Relaxed point defects in In2TiO5 (Pnma)

Each is one defect in a periodic cell, named by the atoms that it adds and removes. Nearby atoms may have rearranged, and its site needn't be the most stable one. Unless it was free, the lattice is the bulk crystal's, which may come from another functional.

Zn in place of one In atom (In31O80Ti16Zn, charge -1), relaxed in r2SCAN:
128
Lattice="7.2769 -7.0006 0 7.2769 7.0006 0 0 0 14.9539" pbc="T T T"
O 13.434 0.873 0.042
O 6.161 -2.647 0.051
O 6.165 0.873 0.064
O 6.162 4.398 0.051
O 4.195 -0.879 0.685
O 11.422 -0.873 0.67
O 4.202 2.628 0.688
O 11.427 2.62 0.671
Ti 4.441 -2.629 1.144
Ti 11.719 -2.622 1.146
Ti 11.719 0.874 1.139
In 8.006 -2.628 1.244
Ti 4.427 0.875 1.16
In 8.021 0.875 1.237
In 8.006 4.378 1.245
In 7.993 -6.126 1.258
O 9.99 -2.629 2.223
O 2.708 0.875 2.225
O 9.993 0.875 2.226
O 9.99 4.376 2.223
O 7.726 -4.374 2.628
O 7.727 -0.874 2.62
O 7.726 2.624 2.619
O 7.726 6.125 2.629
O 5.409 -2.626 2.69
O 5.397 0.875 2.707
O 12.695 0.874 2.678
O 5.408 4.378 2.693
In 9.669 -4.372 3.582
In 2.391 -0.88 3.583
In 9.669 -0.874 3.578
In 9.668 2.624 3.58
In 6.023 -4.372 3.894
In 6.026 -0.874 3.897
In 13.301 -0.878 3.896
In 6.029 2.625 3.899
O 9.036 -2.622 4.777
O 1.763 0.875 4.776
O 9.028 0.875 4.776
O 11.364 2.623 4.848
O 9.031 4.372 4.776
O 4.084 -0.881 4.861
O 11.362 -0.871 4.851
O 4.085 2.63 4.86
O 6.347 -2.622 5.247
O 13.627 0.875 5.238
O 6.34 0.874 5.258
O 6.343 4.375 5.25
In 4.359 0.876 6.238
Ti 8.061 -6.124 6.315
In 4.378 -2.626 6.256
Ti 8.074 -2.624 6.324
In 11.65 -2.624 6.254
Ti 8.077 0.875 6.328
In 11.662 0.877 6.254
Ti 8.077 4.376 6.327
O 7.803 -4.374 6.803
O 7.799 -0.876 6.805
O 7.794 2.626 6.801
O 7.806 6.128 6.805
O 9.781 -2.635 7.423
O 2.501 0.878 7.416
O 9.783 0.875 7.42
O 9.781 4.386 7.421
O 4.738 -4.371 7.534
O 12.017 -0.88 7.536
O 4.732 -0.857 7.558
O 4.735 2.613 7.557
O 6.687 -6.124 8.109
O 6.691 -2.622 8.118
O 6.737 0.875 8.147
O 6.707 4.374 8.127
Ti 6.479 -0.877 8.639
Ti 6.479 2.627 8.637
Ti 6.538 -4.378 8.668
In 10.205 -0.881 8.743
In 10.21 2.631 8.744
Ti 6.535 6.131 8.668
In 2.881 -0.846 8.763
In 2.883 2.599 8.766
O 8.178 -4.347 9.691
O 8.201 -0.881 9.695
O 8.204 2.63 9.695
O 8.181 6.108 9.698
O 3.182 -2.613 10.109
O 10.459 -2.635 10.11
O 3.117 0.876 10.15
O 10.468 0.874 10.113
O 5.477 -4.355 10.157
O 5.506 -0.866 10.178
O 12.758 -0.895 10.159
O 5.504 2.618 10.176
In 8.521 -2.645 11.059
Zn 1.298 0.868 11.138
In 8.523 0.875 11.059
In 8.52 4.397 11.056
In 12.215 0.876 11.348
In 4.88 -2.623 11.372
In 4.846 0.876 11.37
In 4.88 4.373 11.373
O 9.154 2.632 12.249
O 6.884 -6.125 12.28
O 9.129 -4.375 12.262
O 6.822 -2.615 12.321
O 1.85 -0.882 12.269
O 9.152 -0.882 12.251
O 6.814 0.876 12.321
O 6.822 4.363 12.321
O 4.578 -4.384 12.729
O 4.561 -0.879 12.728
O 11.856 -0.867 12.729
O 4.561 2.628 12.728
In 6.604 6.146 13.648
In 6.599 -4.396 13.651
In 6.542 -0.876 13.7
In 6.539 2.625 13.702
Ti 2.831 -0.868 13.773
Ti 10.137 -0.881 13.783
Ti 2.827 2.617 13.769
Ti 10.135 2.63 13.782
O 3.109 -2.62 14.279
O 10.386 -2.633 14.274
O 3.127 0.876 14.29
O 10.363 0.875 14.274
O 8.399 -4.384 14.901
O 1.124 -0.867 14.903
O 8.392 -0.883 14.883
O 8.391 2.632 14.881

Zn in place of one In atom (In31O80Ti16Zn, charge +1), loosely relaxed in r2SCAN:
128
Lattice="7.2769 -7.0006 0 7.2769 7.0006 0 0 0 14.9539" pbc="T T T"
O 6.124 0.988 0.031
O 6.162 4.328 0.059
O 6.993 -5.461 0.191
O 11.337 -0.968 0.598
O 4.269 -0.828 0.598
O 4.125 2.688 0.586
O 11.521 2.59 0.661
Ti 4.476 -2.629 1.098
Ti 11.768 -2.624 1.237
Ti 11.616 0.831 1.175
Ti 4.418 0.918 1.172
In 8.074 -2.496 1.276
In 7.943 0.946 1.298
In 8.015 4.39 1.288
Zn 0.909 0.729 1.503
O 2.796 -2.617 2.198
O 2.78 0.865 2.248
O 9.972 0.881 2.222
O 10.065 -2.588 2.293
O 7.847 -4.313 2.529
O 5.48 -2.59 2.619
O 7.766 -0.824 2.662
O 5.472 0.924 2.654
O 12.675 0.855 2.652
O 7.767 2.664 2.653
O 5.497 4.393 2.715
O 7.793 6.118 2.663
In 9.694 -4.357 3.602
In 2.442 -0.886 3.608
In 9.693 -0.847 3.637
In 9.72 2.647 3.588
In 6.095 -4.366 3.784
In 6.059 -0.866 3.891
In 13.369 -0.839 3.915
In 6.088 2.641 3.951
O 9.092 -2.605 4.802
O 4.14 -0.875 4.843
O 1.809 0.884 4.779
O 9.082 0.914 4.791
O 11.438 2.645 4.811
O 9.08 4.373 4.782
O 11.419 -0.843 4.856
O 4.131 2.636 4.853
O 6.402 -6.072 5.219
O 6.397 -2.638 5.217
O 6.38 0.877 5.245
O 6.379 4.401 5.268
In 4.415 -2.629 6.215
In 11.664 -2.602 6.226
In 4.397 0.883 6.227
In 11.689 0.907 6.213
Ti 8.099 -6.106 6.311
Ti 8.08 -2.618 6.313
Ti 8.102 0.889 6.328
Ti 8.109 4.391 6.328
O 7.903 -4.363 6.833
O 7.827 -0.864 6.805
O 7.802 2.64 6.801
O 7.816 6.143 6.799
O 9.826 -2.596 7.418
O 2.555 0.871 7.414
O 9.822 0.893 7.405
O 9.822 4.381 7.401
O 4.778 -4.366 7.541
O 4.781 -0.875 7.517
O 12.062 -0.848 7.54
O 4.77 2.643 7.545
O 6.772 -6.097 8.14
O 6.762 -2.627 8.141
O 6.754 0.884 8.134
O 6.779 4.394 8.175
Ti 6.503 -0.871 8.614
Ti 6.494 2.635 8.613
Ti 6.5 6.153 8.621
Ti 6.485 -4.365 8.671
In 2.935 -0.86 8.717
In 10.195 -0.86 8.712
In 2.884 2.636 8.701
In 10.206 2.627 8.718
O 0.946 -0.861 9.698
O 8.208 -0.853 9.695
O 8.225 2.618 9.693
O 8.209 -4.364 9.752
O 3.185 -2.613 10.078
O 10.449 -2.635 10.103
O 5.482 -0.864 10.127
O 3.167 0.913 10.127
O 10.469 0.871 10.106
O 5.513 -4.372 10.197
O 12.798 -0.845 10.17
O 5.53 2.627 10.171
In 8.536 4.371 11.019
In 8.523 -2.592 11.051
In 1.232 0.863 11.075
In 8.535 0.882 11.061
In 4.917 0.866 11.304
In 4.917 4.402 11.28
In 4.836 -2.577 11.362
In 12.116 0.84 11.417
O 6.783 -2.48 12.241
O 6.779 -6.199 12.312
O 1.833 -0.897 12.286
O 9.162 -0.875 12.263
O 6.822 0.919 12.313
O 9.177 2.641 12.267
O 6.837 4.316 12.278
O 8.873 -4.381 12.473
O 4.606 -4.366 12.712
O 4.527 -0.775 12.721
O 4.523 2.686 12.693
O 11.798 -1.043 12.773
In 6.673 -4.266 13.43
In 6.629 6.012 13.629
In 6.492 -0.805 13.727
Ti 3.011 2.644 13.745
In 6.643 2.638 13.679
Ti 10.051 -0.924 13.85
Ti 10.157 2.625 13.803
Ti 2.782 -0.863 13.85
O 3.231 -2.613 14.25
O 10.381 0.841 14.205
O 2.849 0.958 14.351
O 9.657 -2.771 14.461
O 6.323 -2.649 14.948
O 1.142 -0.981 14.899
O 8.332 -0.688 14.912
O 13.219 0.549 14.94
O 8.465 2.661 14.91

Zn in place of one In atom (In31O80Ti16Zn, charge +3), loosely relaxed in r2SCAN:
128
Lattice="7.2769 -7.0006 0 7.2769 7.0006 0 0 0 14.9539" pbc="T T T"
O 6.226 -2.437 0.029
O 6.16 4.165 0.009
O 8.087 -4.411 0.151
O 4.755 -4.495 0.484
O 12.062 -0.759 0.517
O 4.132 -0.894 0.692
O 4.088 2.64 0.68
Ti 4.455 -2.665 1.124
Ti 11.763 -2.594 1.115
In 8.119 -2.34 1.143
Ti 4.48 0.869 1.145
Zn 1.301 0.256 1.249
Ti 11.559 0.877 1.222
O 7.457 -5.054 1.313
In 7.877 0.918 1.299
In 8.001 4.267 1.26
O 10.032 -2.493 2.183
O 9.975 0.865 2.187
O 10.051 4.203 2.168
O 2.815 0.845 2.299
O 7.75 -4.195 2.478
O 7.737 -0.83 2.637
O 5.504 0.879 2.634
O 7.813 5.969 2.648
O 5.406 -2.645 2.67
O 12.697 0.897 2.662
O 7.729 2.607 2.658
O 5.405 4.354 2.655
In 9.771 -4.396 3.54
In 2.407 -0.93 3.664
In 9.646 -0.907 3.671
In 9.641 2.609 3.651
In 13.327 -0.863 3.848
In 5.937 -4.384 3.897
In 6.029 -0.897 3.908
In 6.053 2.624 3.941
O 8.964 -2.734 4.688
O 1.745 0.906 4.739
O 11.381 -0.883 4.849
O 9.014 0.849 4.763
O 9.063 4.35 4.805
O 4.104 -0.894 4.863
O 4.121 2.629 4.852
O 11.329 2.592 4.894
O 6.35 -6.108 5.216
O 6.323 -2.685 5.233
O 6.332 0.852 5.241
O 6.361 4.403 5.228
In 11.676 -2.622 6.234
In 4.368 0.868 6.228
Ti 8.059 -6.124 6.288
Ti 8.058 -2.67 6.297
In 4.348 -2.643 6.251
Ti 8.059 0.856 6.33
In 11.66 0.853 6.254
Ti 8.062 4.376 6.339
O 7.77 -0.912 6.741
O 7.743 2.618 6.767
O 7.81 6.136 6.809
O 7.839 -4.396 6.859
O 9.783 -2.631 7.362
O 2.518 0.865 7.396
O 9.768 0.861 7.395
O 9.767 4.37 7.422
O 4.737 -0.884 7.539
O 4.743 2.618 7.542
O 4.734 -4.379 7.562
O 12.015 -0.893 7.557
O 6.682 -6.127 8.092
O 6.74 -2.651 8.134
O 6.774 0.857 8.146
O 6.749 4.384 8.16
Ti 6.463 -4.395 8.637
Ti 6.453 -0.897 8.589
Ti 6.455 2.618 8.586
Ti 6.485 6.143 8.632
In 2.86 -0.855 8.723
In 10.151 -0.893 8.703
In 2.841 2.607 8.699
In 10.162 2.612 8.715
O 8.174 -0.913 9.676
O 0.886 -0.82 9.736
O 8.184 2.629 9.673
O 8.164 -4.42 9.778
O 10.411 -2.658 10.079
O 3.134 -2.617 10.078
O 5.475 -0.878 10.137
O 3.11 0.894 10.135
O 10.431 0.86 10.092
O 5.507 -4.411 10.191
O 12.788 -0.836 10.187
O 5.501 2.609 10.155
In 8.464 0.864 10.947
In 8.476 4.383 10.998
In 8.481 -2.65 11.051
In 1.199 0.894 11.197
In 4.84 -2.611 11.279
In 4.853 0.859 11.276
In 4.874 4.372 11.251
In 12.13 0.864 11.368
O 9.079 -0.863 12.226
O 6.776 0.872 12.246
O 6.745 -2.57 12.278
O 1.82 -0.905 12.281
O 9.017 2.601 12.266
O 6.776 4.336 12.265
O 8.999 -4.329 12.483
O 6.7 -6.125 12.632
O 11.738 2.654 12.634
O 11.773 -0.969 12.683
O 4.498 -0.841 12.71
O 4.516 2.627 12.708
In 6.529 -0.802 13.622
In 6.656 2.579 13.589
In 6.365 -4.197 13.669
Ti 10.088 -0.851 13.698
Ti 10.067 2.589 13.727
In 6.451 5.953 13.705
Ti 2.865 -0.922 13.766
Ti 3.023 2.628 13.793
O 3.139 -2.699 14.32
O 2.913 0.864 14.326
O 10.46 0.863 14.302
O 10.193 -2.57 14.425
O 8.386 -0.669 14.833
O 8.283 5.972 14.833
O 6.09 0.916 14.938
O 8.432 2.557 14.904

Zn in place of one In atom (In31O80Ti16Zn, atomic moments summing to 0.9 μB), relaxed in r2SCAN:
128
Lattice="7.2769 -7.0006 0 7.2769 7.0006 0 0 0 14.9539" pbc="T T T"
O 13.443 0.874 0.014
O 6.166 -2.635 0.055
O 6.165 0.874 0.072
O 6.166 4.385 0.055
O 4.184 -0.877 0.674
O 11.434 -0.877 0.663
O 4.186 2.627 0.675
O 11.437 2.625 0.664
Ti 11.714 0.874 1.134
Ti 4.443 -2.626 1.151
Ti 11.721 -2.625 1.152
Ti 4.428 0.875 1.166
In 8.022 0.875 1.244
In 7.991 -6.126 1.261
In 8.008 -2.623 1.252
In 8.008 4.374 1.253
O 9.994 -2.626 2.221
O 2.708 0.875 2.223
O 10.004 0.875 2.223
O 9.994 4.375 2.222
O 7.731 -4.373 2.627
O 7.731 -0.871 2.622
O 7.73 2.621 2.622
O 7.731 6.123 2.628
O 5.414 -2.624 2.691
O 5.396 0.876 2.708
O 12.712 0.874 2.661
O 5.414 4.374 2.693
In 9.672 -4.372 3.582
In 2.395 -0.879 3.582
In 9.672 -0.874 3.579
In 9.672 2.624 3.58
In 6.027 -4.374 3.889
In 6.032 -0.874 3.899
In 13.304 -0.877 3.891
In 6.033 2.625 3.901
O 9.04 -2.622 4.78
O 11.367 -0.868 4.847
O 1.775 0.875 4.787
O 9.031 0.875 4.775
O 11.369 2.618 4.846
O 9.039 4.372 4.78
O 4.088 -0.882 4.859
O 4.088 2.631 4.858
O 13.632 0.875 5.239
O 6.348 -2.628 5.251
O 6.341 0.874 5.258
O 6.347 4.381 5.253
In 4.37 -2.629 6.242
In 11.644 -2.621 6.24
In 4.357 0.876 6.231
In 11.658 0.875 6.246
Ti 8.058 -6.125 6.313
Ti 8.068 -2.624 6.318
Ti 8.073 0.875 6.321
Ti 8.07 4.375 6.32
O 7.813 -4.376 6.819
O 7.795 -0.876 6.807
O 7.792 2.627 6.805
O 7.815 6.128 6.819
O 9.781 -2.627 7.421
O 2.512 0.877 7.433
O 9.785 0.876 7.416
O 9.781 4.377 7.421
O 4.741 -4.369 7.537
O 12.02 -0.882 7.538
O 4.734 -0.867 7.554
O 4.736 2.622 7.554
O 6.683 -6.125 8.113
O 6.707 -2.622 8.143
O 6.732 0.875 8.145
O 6.717 4.375 8.151
Ti 6.472 -0.871 8.64
Ti 6.472 2.621 8.639
Ti 6.516 -4.38 8.659
In 2.876 -0.864 8.741
In 10.192 -0.877 8.734
In 2.876 2.617 8.742
In 10.192 2.627 8.736
Ti 6.513 6.132 8.659
O 8.181 -4.371 9.705
O 0.904 -0.87 9.709
O 8.187 -0.88 9.703
O 8.187 2.629 9.704
O 3.171 -2.611 10.11
O 10.449 -2.637 10.11
O 10.461 0.875 10.106
O 5.476 -4.356 10.161
O 12.754 -0.893 10.162
O 5.47 -0.845 10.171
O 3.072 0.876 10.183
O 5.47 2.597 10.17
In 8.52 -2.643 11.064
Zn 1.309 0.873 11.146
In 8.521 0.875 11.064
In 8.519 4.395 11.062
In 12.2 0.876 11.338
In 4.878 -2.621 11.371
In 4.853 0.876 11.391
In 4.877 4.371 11.371
O 6.915 -6.126 12.249
O 9.164 -0.881 12.246
O 9.164 2.632 12.246
O 9.118 -4.41 12.255
O 6.823 -2.614 12.321
O 1.84 -0.845 12.258
O 6.819 0.874 12.332
O 6.821 4.362 12.32
O 4.595 -4.397 12.725
O 4.559 -0.879 12.727
O 11.873 -0.853 12.726
O 4.558 2.629 12.727
In 6.595 -4.378 13.667
In 6.542 -0.872 13.712
In 6.54 2.621 13.711
In 6.598 6.127 13.666
Ti 2.831 -0.866 13.782
Ti 10.136 -0.876 13.787
Ti 2.83 2.615 13.781
Ti 10.135 2.626 13.787
O 3.114 -2.62 14.256
O 10.389 -2.632 14.253
O 3.123 0.875 14.281
O 10.378 0.876 14.276
O 8.403 -4.379 14.898
O 1.127 -0.872 14.899
O 8.402 -0.879 14.882
O 8.4 2.63 14.882

Zn in place of one In atom (In31O80Ti16Zn, charge +2, atomic moments summing to 0.9 μB), loosely relaxed in r2SCAN:
128
Lattice="7.2769 -7.0006 0 7.2769 7.0006 0 0 0 14.9539" pbc="T T T"
O 6.157 -2.652 0.04
O 6.14 0.901 0.042
O 6.142 4.342 0.038
O 13.438 0.873 0.068
O 4.109 2.611 0.625
O 4.203 -0.883 0.673
O 11.476 -0.87 0.706
O 11.453 2.614 0.666
Ti 11.726 -2.601 1.15
In 8.006 -6.14 1.217
Ti 4.435 -2.643 1.167
In 7.994 -2.624 1.212
Ti 4.457 0.841 1.163
In 8.012 0.876 1.223
Ti 11.731 0.881 1.179
In 8.008 4.365 1.236
O 9.986 -2.634 2.183
O 2.713 0.865 2.203
O 9.99 0.883 2.224
O 9.992 4.373 2.23
O 7.744 -4.38 2.569
O 7.733 -0.875 2.591
O 7.727 2.622 2.618
O 7.732 6.127 2.614
O 5.418 -2.637 2.698
O 5.415 0.864 2.689
O 12.694 0.9 2.72
O 5.414 4.375 2.68
In 9.688 -4.381 3.525
In 9.675 -0.877 3.521
In 2.377 -0.864 3.565
In 9.646 2.621 3.575
In 6.071 -4.36 3.908
In 6.06 -0.898 3.89
In 13.328 -0.851 3.882
In 6.041 2.625 3.878
O 9.065 -2.632 4.74
O 11.369 -0.887 4.795
O 4.083 -0.84 4.819
O 9.044 0.835 4.805
O 1.763 0.915 4.807
O 4.103 2.631 4.793
O 11.351 2.623 4.83
O 9.075 4.395 4.811
O 6.36 0.858 5.238
O 6.375 4.398 5.225
O 6.35 -6.101 5.286
O 6.348 -2.619 5.263
In 4.263 -2.598 6.107
In 11.564 0.864 6.116
In 11.67 -2.601 6.176
In 4.365 0.874 6.176
Ti 8.085 -6.067 6.345
Ti 8.182 -2.636 6.296
Ti 8.034 0.845 6.324
Ti 8.036 4.403 6.32
O 7.656 -4.309 6.841
O 7.812 2.619 6.79
O 7.792 6.189 6.825
O 7.729 -0.951 6.852
O 9.863 -2.65 7.386
O 2.566 0.941 7.425
O 9.79 0.888 7.389
O 4.83 2.633 7.405
O 9.769 4.39 7.407
O 4.735 -4.322 7.506
O 4.797 -0.988 7.531
O 12.081 -0.779 7.482
O 6.676 0.868 8.111
O 6.711 4.396 8.09
O 6.98 -6.032 8.456
Ti 6.293 -4.349 8.518
Ti 6.481 -0.894 8.596
Ti 6.488 2.637 8.58
Ti 6.511 6.154 8.632
In 2.896 -0.883 8.732
In 10.277 -0.813 8.725
In 10.119 2.638 8.699
O 7.151 -2.719 8.831
In 3.201 2.6 8.797
O 8.255 -0.578 9.613
O 8.121 2.639 9.688
O 8.174 5.982 9.701
O 5.3 2.645 10.03
O 3.184 -2.663 10.072
O 10.298 -2.62 10.065
O 12.688 -0.922 10.096
O 3.092 0.823 10.101
O 10.502 0.959 10.084
O 5.583 -4.397 10.185
O 5.536 -0.861 10.157
In 8.288 -2.279 10.852
O 8.6 -4.567 11.106
Zn 1.174 0.397 11.11
In 8.537 0.97 11.074
In 8.488 4.311 11.055
In 4.864 -2.647 11.343
In 4.825 0.848 11.339
In 12.219 0.868 11.338
In 4.787 4.382 11.351
O 9.146 -4.005 12.214
O 9.104 -0.79 12.223
O 6.857 -6.204 12.335
O 6.801 -2.596 12.293
O 1.86 -1.045 12.271
O 6.764 0.914 12.291
O 9.134 2.642 12.277
O 6.739 4.328 12.285
O 4.538 -0.895 12.707
O 11.802 -0.876 12.694
O 4.444 2.611 12.672
O 11.834 2.612 12.717
In 6.518 -4.405 13.674
In 6.506 -0.871 13.687
In 6.557 2.622 13.658
In 6.524 6.106 13.682
Ti 2.831 -0.933 13.784
Ti 10.086 -0.854 13.753
Ti 10.139 2.611 13.811
Ti 2.969 2.614 13.981
O 3.077 0.829 14.238
O 3.121 -2.648 14.33
O 10.392 -2.586 14.269
O 10.38 0.862 14.303
O 8.421 -4.382 14.782
O 1.103 -0.9 14.883
O 8.367 -0.873 14.854
O 8.396 2.619 14.883

V in place of one In atom (In31O80Ti16V, charge +2), loosely relaxed in r2SCAN:
128
Lattice="7.2769 -7.0006 0 7.2769 7.0006 0 0 0 14.9539" pbc="T T T"
O 6.178 -2.58 0.064
O 6.15 0.875 0.066
O 6.178 4.329 0.064
O 4.14 -0.894 0.642
O 11.54 -0.878 0.643
O 4.14 2.642 0.642
O 11.539 2.628 0.643
In 8.025 -6.125 1.221
Ti 4.454 -2.645 1.194
In 8.021 -2.603 1.249
Ti 11.727 -2.606 1.192
Ti 4.449 0.874 1.17
Ti 11.685 0.876 1.175
In 8.021 4.353 1.249
In 7.997 0.875 1.274
O 10.01 -2.608 2.215
O 2.723 0.875 2.217
O 10.017 0.876 2.218
O 10.011 4.357 2.216
O 7.751 -4.367 2.58
O 7.741 -0.87 2.636
O 7.74 2.619 2.635
O 7.751 6.117 2.58
O 5.434 -2.614 2.705
O 5.417 0.874 2.695
O 12.736 0.876 2.655
O 5.431 4.364 2.704
In 9.678 -4.377 3.587
In 2.401 -0.874 3.588
In 9.67 -0.872 3.61
In 9.669 2.622 3.611
In 6.051 -4.379 3.884
In 6.059 -0.873 3.938
In 13.327 -0.871 3.883
In 6.058 2.621 3.937
O 9.062 -2.633 4.796
O 11.384 -0.858 4.841
O 1.777 0.875 4.784
O 9.018 0.874 4.78
O 11.384 2.606 4.841
O 9.063 4.382 4.796
O 4.102 -0.884 4.857
O 4.103 2.632 4.857
O 6.377 -6.125 5.238
O 6.361 -2.658 5.271
O 6.341 0.874 5.27
O 6.362 4.408 5.269
In 4.345 -2.638 6.216
In 11.624 -2.614 6.216
In 4.365 0.874 6.23
In 11.678 0.874 6.247
Ti 8.056 -6.124 6.314
Ti 8.076 -2.63 6.332
Ti 8.089 0.874 6.35
Ti 8.076 4.381 6.332
O 7.753 -0.884 6.792
O 7.754 2.633 6.791
O 7.864 -4.382 6.869
O 7.866 6.133 6.867
O 9.791 -2.615 7.442
O 2.544 0.875 7.435
O 9.8 0.874 7.403
O 9.791 4.365 7.442
O 4.764 -4.353 7.537
O 12.042 -0.897 7.537
O 4.755 -0.895 7.563
O 4.754 2.645 7.564
O 6.673 -6.125 8.077
O 6.761 0.877 8.188
O 6.833 -2.646 8.262
O 6.832 4.399 8.257
Ti 6.447 -0.875 8.62
Ti 6.448 2.63 8.619
Ti 6.489 -4.397 8.659
In 2.845 -0.855 8.732
In 10.209 -0.877 8.74
In 2.844 2.606 8.731
In 10.207 2.628 8.739
Ti 6.492 6.149 8.661
O 8.206 -0.858 9.688
O 8.206 2.613 9.688
O 8.161 -4.534 9.844
O 0.884 -0.718 9.843
O 5.426 -4.35 10.147
O 10.395 -2.688 10.147
O 3.118 -2.562 10.147
O 12.703 -0.899 10.147
O 10.448 0.876 10.095
O 5.5 -0.867 10.193
O 3.062 0.876 10.183
O 5.501 2.62 10.193
In 8.442 -2.603 10.969
In 8.495 0.877 11.02
In 8.443 4.356 10.971
V 1.365 0.879 11.299
In 12.173 0.876 11.312
In 4.867 -2.626 11.361
In 4.862 0.876 11.359
In 4.867 4.376 11.362
O 6.971 -6.124 12.094
O 9.224 -4.763 12.215
O 9.122 -0.884 12.242
O 1.948 -0.482 12.214
O 9.123 2.636 12.244
O 6.847 -2.668 12.323
O 6.811 0.876 12.328
O 6.847 4.419 12.323
O 4.587 -4.413 12.708
O 4.549 -0.884 12.734
O 11.863 -0.837 12.707
O 4.55 2.635 12.735
In 6.496 -4.339 13.747
In 6.581 -0.864 13.688
In 6.583 2.615 13.688
In 6.494 6.089 13.747
Ti 10.102 -0.853 13.762
Ti 10.106 2.605 13.763
Ti 2.948 -0.872 13.907
Ti 2.949 2.623 13.908
O 3.107 -2.646 14.23
O 10.384 -2.602 14.229
O 10.405 0.876 14.286
O 3.14 0.876 14.375
O 8.422 -4.352 14.8
O 1.144 -0.897 14.8
O 8.417 -0.854 14.891
O 13.486 0.875 14.931
O 8.418 2.606 14.891

V in place of one In atom (In31O80Ti16V, atomic moments summing to 1.8 μB), loosely relaxed in r2SCAN:
128
Lattice="7.2769 -7.0006 0 7.2769 7.0006 0 0 0 14.9539" pbc="T T T"
O 13.435 0.873 0.023
O 6.164 -2.635 0.058
O 6.16 0.875 0.067
O 6.164 4.38 0.056
O 4.181 -0.883 0.687
O 11.436 -0.885 0.655
O 4.173 2.631 0.673
O 11.44 2.628 0.656
Ti 11.692 0.873 1.135
In 7.996 -6.129 1.244
Ti 4.442 -2.626 1.162
In 8.013 -2.628 1.235
Ti 11.721 -2.628 1.158
Ti 4.433 0.875 1.162
In 8.01 4.373 1.243
In 8.006 0.872 1.251
O 9.991 -2.626 2.217
O 2.707 0.875 2.221
O 9.994 0.873 2.219
O 9.991 4.37 2.222
O 7.73 -4.375 2.606
O 7.729 -0.879 2.623
O 7.729 2.624 2.626
O 7.73 6.121 2.617
O 5.409 -2.624 2.701
O 5.404 0.876 2.706
O 12.693 0.873 2.663
O 5.409 4.371 2.698
In 9.671 -4.375 3.578
In 2.395 -0.877 3.579
In 9.666 -0.875 3.583
In 9.668 2.622 3.586
In 6.025 -4.379 3.879
In 6.037 -0.873 3.905
In 13.301 -0.873 3.881
In 6.037 2.623 3.906
O 9.051 -2.627 4.782
O 11.367 -0.863 4.848
O 1.772 0.875 4.777
O 9.024 0.874 4.774
O 11.369 2.612 4.848
O 9.053 4.375 4.787
O 4.092 -0.88 4.857
O 4.091 2.632 4.857
O 13.639 0.875 5.232
O 6.352 -2.643 5.256
O 6.342 0.877 5.262
O 6.352 4.395 5.259
In 4.357 -2.63 6.228
In 11.634 -2.619 6.229
In 4.371 0.876 6.232
Ti 8.057 -6.122 6.304
Ti 8.072 -2.626 6.32
Ti 8.085 0.877 6.333
In 11.677 0.877 6.258
Ti 8.073 4.383 6.323
O 7.847 -4.379 6.829
O 7.775 -0.877 6.79
O 7.777 2.633 6.793
O 7.845 6.135 6.835
O 9.787 -2.622 7.425
O 2.534 0.873 7.423
O 9.794 0.876 7.412
O 9.787 4.383 7.429
O 4.747 -4.351 7.537
O 12.03 -0.894 7.539
O 4.761 -0.878 7.554
O 4.761 2.635 7.555
O 6.653 -6.12 8.065
O 6.786 -2.637 8.193
O 6.772 0.878 8.182
O 6.795 4.396 8.208
Ti 6.48 -0.877 8.639
Ti 6.48 2.631 8.642
Ti 6.509 -4.388 8.663
In 2.885 -0.851 8.739
In 10.203 -0.881 8.746
In 2.876 2.611 8.737
In 10.201 2.637 8.745
Ti 6.509 6.148 8.662
O 8.207 -0.885 9.706
O 8.209 2.641 9.709
O 8.173 -4.471 9.756
O 0.9 -0.736 9.782
O 10.443 -2.655 10.115
O 3.162 -2.581 10.113
O 10.463 0.878 10.104
O 5.457 -4.349 10.152
O 5.5 -0.863 10.177
O 12.738 -0.894 10.152
O 3.105 0.89 10.17
O 5.501 2.612 10.179
In 8.513 -2.663 11.052
V 1.301 0.884 11.104
In 8.519 0.876 11.054
In 8.515 4.416 11.063
In 12.193 0.877 11.347
In 4.877 -2.619 11.373
In 4.861 0.871 11.373
In 4.877 4.371 11.372
O 6.898 -6.14 12.226
O 9.158 -4.543 12.201
O 9.148 -0.891 12.246
O 1.858 -0.751 12.235
O 9.149 2.639 12.25
O 6.834 -2.64 12.326
O 6.82 0.874 12.329
O 6.827 4.377 12.323
O 4.577 -4.389 12.72
O 4.564 -0.879 12.731
O 11.857 -0.862 12.72
O 4.562 2.623 12.727
In 6.551 -4.392 13.677
In 6.549 -0.876 13.703
In 6.551 2.622 13.702
In 6.57 6.136 13.671
Ti 2.829 -0.856 13.771
Ti 10.125 -0.883 13.779
Ti 2.841 2.591 13.772
Ti 10.121 2.627 13.784
O 3.091 -2.612 14.235
O 10.363 -2.648 14.223
O 3.142 0.87 14.321
O 10.377 0.872 14.27
O 8.397 -4.387 14.853
O 1.12 -0.872 14.881
O 8.398 -0.876 14.885
O 8.398 2.622 14.889
